Relaxed structures from a DFT study of 4H-SiC (P63mc) with Ge on 6.25% of the C sites (3.0×10²¹ cm⁻³); periodic array of neutral dopants, site beside 4 Si (hexagonal), at the undoped r2SCAN lattice

They can include metastable forms, forms that only their symmetry keeps from distorting, and reference structures, such as a clean host or a free molecule. Many lattices were held, and may come from another functional.

A doped cell (GeSi16C15), relaxed in r2SCAN on the undoped crystal's lattice:
{"group": "P3m1", "cell": {"a": 6.156, "c": 10.077}, "sites": [["C", "1a", 0, 0, 0.687], ["C", "1b", "1/3", "2/3", 0.9387], ["C", "1c", "2/3", "1/3", 0.4406], ["C", "3d", 0.0009, 0.5005, 0.6874], ["C", "3d", 0.1695, 0.339, 0.4441], ["C", "3d", 0.3413, 0.1706, 0.9311], ["C", "3d", 0.5006, 0.0013, 0.1884], ["Ge", "1a", 0, 0, 0.1799], ["Si", "1a", 0, 0, 0.4985], ["Si", "1a", 0, 0, 0.9682], ["Si", "1b", "1/3", "2/3", 0.7506], ["Si", "1c", "2/3", "1/3", 0.2525], ["Si", "3d", 0, 0.5, 0.9998], ["Si", "3d", 0.0003, 0.5002, 0.5038], ["Si", "3d", 0.1831, 0.3661, 0.2594], ["Si", "3d", 0.3379, 0.1689, 0.7467]]}

A doped cell (GeSi16C15), relaxed in r2SCAN on the undoped crystal's lattice:
{"group": "P3m1", "cell": {"a": 6.156, "c": 10.077}, "sites": [["C", "1a", 0, 0, 0.1894], ["C", "1a", 0, 0, 0.6866], ["C", "1b", "1/3", "2/3", 0.9387], ["C", "3d", 0.0063, 0.5032, 0.6948], ["C", "3d", 0.007, 0.5035, 0.1801], ["C", "3d", 0.1671, 0.3342, 0.4381], ["C", "3d", 0.3323, 0.1662, 0.938], ["Ge", "1c", "2/3", "1/3", 0.434], ["Si", "1a", 0, 0, 0.0011], ["Si", "1a", 0, 0, 0.4993], ["Si", "1b", "1/3", "2/3", 0.7585], ["Si", "1c", "2/3", "1/3", 0.2208], ["Si", "3d", 0.0037, 0.5019, 0.9967], ["Si", "3d", 0.0345, 0.5173, 0.5107], ["Si", "3d", 0.1677, 0.3355, 0.2493], ["Si", "3d", 0.3318, 0.1659, 0.751]]}
